Relaxed structures: I-4 BAsO4(100) on I4/mmm Ca4Sb2O(001)

3 cells of BAsO4(100) on 4 of Ca4Sb2O(001), with [001] along [1-10]; the film is strained by −0.8% and −2.8% in the plane and +1.9% along its normal. The learned potential PET-MAD placed the film on the substrate, for up to three pairs of terminations. DFT then relaxed up to 6 Å on each side of the interface, with the rest of the substrate held and the rest of the film rigid, and the same atoms of each slab alone.

The interface (27 As, 27 B, 48 Ca, 120 O and 24 Sb atoms), relaxed in r2SCAN+rVV10:
246
Lattice="4.679 4.679 0 -9.358 9.358 0 0 0 60.48" pbc="T T F"
Ca 0 0 7.9
Ca -4.679 4.679 7.9
Ca 0 4.679 7.9
Ca -4.679 9.357 7.9
Sb 2.336 2.341 8.136
Sb -2.343 7.02 8.136
Sb 2.336 7.02 8.136
Sb -2.343 11.699 8.136
Ca 0.001 2.338 10.426
Ca -2.341 4.676 10.425
O 0 4.677 10.369
Ca 2.338 4.676 10.425
O 4.679 4.677 10.369
Ca -4.678 7.017 10.426
Ca 0.001 7.017 10.426
Ca -7.02 9.355 10.425
O -4.679 9.356 10.369
Ca -2.341 9.355 10.425
O 0 9.356 10.369
Ca -4.678 11.696 10.426
Sb -2.339 2.34 12.693
Sb 2.339 2.339 12.693
Sb -7.018 7.018 12.693
Sb -2.339 7.019 12.693
Ca 0 0 13.115
Ca -4.679 4.679 13.115
Ca 0 4.679 13.115
Ca -4.679 9.358 13.115
Ca -2.339 2.34 15.869
Ca 2.339 2.339 15.869
Ca -7.019 7.019 15.869
Ca -2.339 7.019 15.869
Sb 0 0 16.291
Sb -4.679 4.679 16.291
Sb 0 4.679 16.291
Sb -4.679 9.358 16.291
O -2.339 2.34 18.555
Ca 0 2.339 18.555
O 2.339 2.339 18.555
Ca -2.339 4.679 18.555
Ca 2.339 4.679 18.555
O -7.018 7.018 18.555
Ca -4.679 7.019 18.555
O -2.339 7.019 18.555
Ca 0 7.019 18.555
Ca -7.019 9.358 18.555
Ca -2.34 9.358 18.555
Ca -4.679 11.697 18.555
Sb 0 0 20.819
Sb -4.679 4.679 20.819
Sb 0 4.679 20.819
Sb -4.679 9.358 20.819
Ca -2.339 2.34 21.241
Ca 2.339 2.339 21.241
Ca -7.018 7.018 21.241
Ca -2.339 7.019 21.241
Ca 0 0 23.995
Ca -4.679 4.679 23.995
Ca 0 4.679 23.995
Ca -4.679 9.358 23.995
Sb -2.339 2.34 24.418
Sb 2.339 2.339 24.418
Sb -7.018 7.018 24.418
Sb -2.339 7.019 24.418
O -0.071 4.765 26.276
Ca -2.32 4.691 26.628
Ca -0.005 7.011 26.625
O -4.692 4.695 26.722
Ca -4.681 7.027 26.652
Ca -7.018 9.355 26.733
O -4.691 9.372 26.748
Ca -2.348 9.363 26.655
Ca -4.677 11.697 26.738
Ca -0.016 2.468 26.83
Ca 2.237 4.727 26.817
O -0.005 0.007 26.963
O 1.128 3.596 28.42
Sb -2.358 7.037 28.867
Sb -6.996 7.003 29.033
Sb -2.361 2.425 29.082
Ca -4.679 4.689 29.17
Ca -4.547 9.22 29.348
Ca -9.316 9.321 29.287
Sb -6.961 11.636 29.359
Ca -0.135 4.908 29.737
O -4.557 9.507 31.674
O -1.048 6.096 31.857
O -1.293 8.955 32.322
O -4.509 12.249 32.401
O 1.8 5.872 32.46
As -4.207 10.598 32.809
As 2.019 4.17 32.909
As -0.962 7.326 32.897
B -1.442 9.963 33.251
B 1.726 6.854 33.385
B -4.602 13.171 33.436
O -2.583 10.675 33.459
O 0.607 7.601 33.642
O 3.634 4.466 33.743
O -1.825 2.486 34.138
O -5.033 5.607 34.053
O -8.108 8.749 34.137
O -2.014 7.446 34.264
O -5.129 10.598 34.261
O 1.071 4.394 34.394
O -5.132 8.269 34.537
O 1.106 2.052 34.575
O -2.009 5.128 34.567
B 0.979 3.336 35.328
B -2.128 6.409 35.267
As -4.916 6.788 35.299
B -5.225 9.55 35.259
As -1.763 3.673 35.362
As -8.002 9.947 35.356
O -3.404 6.562 35.991
O -6.476 9.718 36.021
O -0.279 3.426 36.101
O -1.09 6.426 36.319
O -4.17 9.563 36.291
O 2.041 3.286 36.357
O 0.233 0.482 36.599
O -2.916 3.584 36.583
O -6.029 6.697 36.56
O 1.876 5.936 36.833
O -1.246 9.052 36.826
O -4.364 12.177 36.826
As 2.118 4.443 37.574
B 1.737 7.184 37.58
As -1.003 7.556 37.567
B -1.381 10.299 37.575
As -4.123 10.679 37.562
B -4.5 13.424 37.582
O 3.61 4.217 38.308
O 0.49 7.337 38.308
O -2.629 10.456 38.308
O -1.879 2.525 38.584
O -4.998 5.644 38.584
O -8.117 8.764 38.584
O 1.018 4.365 38.842
O -2.102 7.484 38.842
O -5.221 10.603 38.842
O 1.113 2.041 39.08
O -2.007 5.161 39.08
O -5.126 8.28 39.08
B 0.964 3.288 39.834
As -1.783 3.663 39.829
B -2.155 6.407 39.834
As -4.902 6.783 39.829
B -5.274 9.526 39.834
As -8.022 9.902 39.829
O -0.289 3.438 40.574
O -3.409 6.557 40.574
O -6.528 9.676 40.574
O 2.021 3.305 40.85
O -1.099 6.424 40.85
O -4.218 9.543 40.85
O 0.238 0.466 41.108
O -2.881 3.585 41.108
O -6.001 6.704 41.108
O 1.893 5.94 41.346
O -1.227 9.06 41.346
O -4.346 12.179 41.346
As 2.116 4.443 42.095
B 1.744 7.187 42.1
As -1.003 7.562 42.095
B -1.375 10.306 42.1
As -4.122 10.682 42.095
B -4.494 13.425 42.1
O 3.61 4.217 42.84
O 0.49 7.337 42.84
O -2.629 10.456 42.84
O -1.879 2.525 43.116
O -4.998 5.644 43.116
O -8.117 8.764 43.116
O 1.018 4.365 43.373
O -2.102 7.484 43.373
O -5.221 10.603 43.373
O 1.113 2.041 43.612
O -2.007 5.161 43.612
O -5.126 8.28 43.612
B 0.964 3.288 44.365
As -1.783 3.663 44.361
B -2.155 6.407 44.365
As -4.902 6.783 44.361
B -5.274 9.526 44.365
As -8.022 9.902 44.361
O -0.289 3.438 45.106
O -3.409 6.557 45.106
O -6.528 9.676 45.106
O 2.021 3.305 45.382
O -1.099 6.424 45.382
O -4.218 9.543 45.382
O 0.238 0.466 45.639
O -2.881 3.585 45.639
O -6.001 6.704 45.639
O 1.893 5.94 45.878
O -1.227 9.06 45.878
O -4.346 12.179 45.878
As 2.116 4.443 46.627
B 1.744 7.187 46.631
As -1.003 7.562 46.627
B -1.375 10.306 46.631
As -4.122 10.682 46.627
B -4.494 13.425 46.631
O 3.614 4.206 47.367
O 0.494 7.325 47.367
O -2.625 10.444 47.367
O -1.859 2.527 47.637
O -4.979 5.647 47.637
O -8.098 8.766 47.637
O 0.994 4.369 47.885
O -2.126 7.488 47.885
O -5.245 10.608 47.885
O 1.137 2.052 48.175
O -1.982 5.171 48.175
O -5.101 8.291 48.175
B 0.999 3.316 48.917
As -1.745 3.663 48.873
B -2.121 6.435 48.917
As -4.865 6.782 48.873
B -5.24 9.555 48.917
As -7.984 9.902 48.873
O -0.275 3.425 49.642
O -3.395 6.544 49.642
O -6.514 9.663 49.642
O 2.057 3.418 49.895
O -1.062 6.537 49.895
O -4.182 9.656 49.895
O 0.193 0.428 50.106
O -2.926 3.547 50.106
O -6.045 6.666 50.106
O 2.153 5.972 50.639
O -0.966 9.091 50.639
O -4.085 12.211 50.639
B 1.459 7.109 50.873
B -1.66 10.228 50.873
B -4.779 13.347 50.873
As 1.959 4.358 51.337
As -1.16 7.477 51.337
As -4.28 10.597 51.337
O 3.607 4.106 51.831
O 0.487 7.226 51.831
O -2.632 10.345 51.831
O 0.805 4.153 52.42
O -2.314 7.272 52.42
O -5.434 10.392 52.42

The strained slab of I-4 BAsO4(100) alone (27 As, 27 B and 108 O atoms), relaxed in r2SCAN+rVV10:
162
Lattice="4.679 4.679 0 -9.358 9.358 0 0 0 34.56" pbc="T T F"
O 1.704 3.265 6.97
O -1.416 6.384 6.97
O -4.535 9.504 6.97
O 1.615 6.049 7.566
O -1.504 9.168 7.567
O -4.623 12.288 7.566
As 1.903 4.412 8.057
As -1.217 7.531 8.057
As -4.336 10.651 8.058
B 1.512 7.021 8.522
B -1.607 10.14 8.522
B -4.726 13.259 8.522
O 3.51 4.617 8.771
O 0.391 7.737 8.771
O -2.729 10.856 8.772
O -2.038 2.621 9.289
O -5.158 5.74 9.289
O -8.276 8.859 9.289
O 0.95 4.487 9.498
O -2.17 7.606 9.498
O -5.289 10.725 9.498
O 0.962 2.15 9.742
O -2.158 5.269 9.742
O -5.277 8.388 9.741
B 0.85 3.427 10.463
As -1.919 3.804 10.514
B -2.269 6.546 10.462
As -5.038 6.923 10.514
B -5.388 9.665 10.463
As -8.157 10.042 10.514
O -0.414 3.562 11.215
O -3.533 6.681 11.214
O -6.652 9.801 11.215
O 1.902 3.417 11.505
O -1.218 6.537 11.505
O -4.337 9.655 11.506
O 0.076 0.581 11.761
O -3.043 3.7 11.761
O -6.162 6.819 11.761
O 1.735 6.048 12.009
O -1.384 9.168 12.009
O -4.503 12.287 12.009
As 1.977 4.553 12.747
As -1.142 7.672 12.747
As -4.261 10.792 12.747
B 1.599 7.297 12.757
B -1.521 10.416 12.757
B -4.64 13.536 12.757
O 3.471 4.331 13.489
O 0.351 7.45 13.489
O -2.768 10.569 13.489
O -2.018 2.638 13.764
O -5.137 5.758 13.764
O -8.256 8.877 13.764
O 0.879 4.478 14.022
O -2.241 7.598 14.022
O -5.36 10.717 14.022
O 0.974 2.155 14.261
O -2.146 5.274 14.261
O -5.265 8.393 14.261
B 0.825 3.401 15.014
As -1.922 3.777 15.009
B -2.294 6.521 15.014
As -5.041 6.896 15.009
B -5.413 9.64 15.014
As -8.161 10.016 15.009
O -0.428 3.551 15.755
O -3.548 6.67 15.755
O -6.667 9.79 15.755
O 1.882 3.418 16.03
O -1.238 6.538 16.03
O -4.357 9.657 16.03
O 0.099 0.579 16.288
O -3.02 3.699 16.288
O -6.14 6.818 16.288
O 1.754 6.054 16.527
O -1.366 9.173 16.527
O -4.485 12.293 16.527
As 1.977 4.557 17.275
B 1.605 7.3 17.28
As -1.142 7.676 17.275
B -1.514 10.42 17.28
As -4.262 10.795 17.275
B -4.633 13.539 17.28
O 3.471 4.331 18.021
O 0.351 7.45 18.021
O -2.768 10.569 18.021
O -2.018 2.638 18.296
O -5.137 5.758 18.296
O -8.256 8.877 18.296
O 0.879 4.478 18.554
O -2.241 7.598 18.554
O -5.36 10.717 18.554
O 0.974 2.155 18.793
O -2.146 5.274 18.793
O -5.265 8.393 18.793
B 0.825 3.401 19.546
As -1.922 3.777 19.541
B -2.294 6.521 19.546
As -5.041 6.896 19.541
B -5.413 9.64 19.546
As -8.161 10.016 19.541
O -0.428 3.551 20.287
O -3.548 6.67 20.287
O -6.667 9.79 20.287
O 1.882 3.418 20.562
O -1.238 6.538 20.562
O -4.357 9.657 20.562
O 0.099 0.579 20.82
O -3.02 3.699 20.82
O -6.14 6.818 20.82
O 1.754 6.054 21.058
O -1.366 9.173 21.058
O -4.485 12.293 21.058
As 1.977 4.557 21.807
B 1.605 7.3 21.812
As -1.142 7.676 21.807
B -1.514 10.42 21.812
As -4.262 10.795 21.807
B -4.633 13.539 21.812
O 3.474 4.319 22.547
O 0.355 7.439 22.547
O -2.764 10.558 22.547
O -1.999 2.641 22.817
O -5.118 5.76 22.817
O -8.237 8.88 22.817
O 0.855 4.483 23.066
O -2.265 7.602 23.066
O -5.384 10.721 23.066
O 0.998 2.166 23.355
O -2.121 5.285 23.355
O -5.24 8.404 23.355
B 0.86 3.429 24.097
As -1.884 3.776 24.053
B -2.26 6.549 24.097
As -5.004 6.896 24.053
B -5.379 9.668 24.097
As -8.123 10.015 24.053
O -0.414 3.538 24.822
O -3.534 6.658 24.822
O -6.653 9.777 24.822
O 1.918 3.531 25.075
O -1.202 6.651 25.075
O -4.321 9.77 25.075
O 0.054 0.541 25.287
O -3.065 3.661 25.287
O -6.184 6.78 25.287
O 2.014 6.086 25.82
O -1.105 9.205 25.82
O -4.224 12.324 25.82
B 1.32 7.222 26.054
B -1.799 10.342 26.054
B -4.918 13.461 26.054
As 1.82 4.472 26.517
As -1.3 7.591 26.517
As -4.419 10.71 26.517
O 3.468 4.22 27.011
O 0.348 7.339 27.011
O -2.771 10.458 27.011
O 0.666 4.266 27.601
O -2.453 7.386 27.601
O -5.573 10.505 27.601
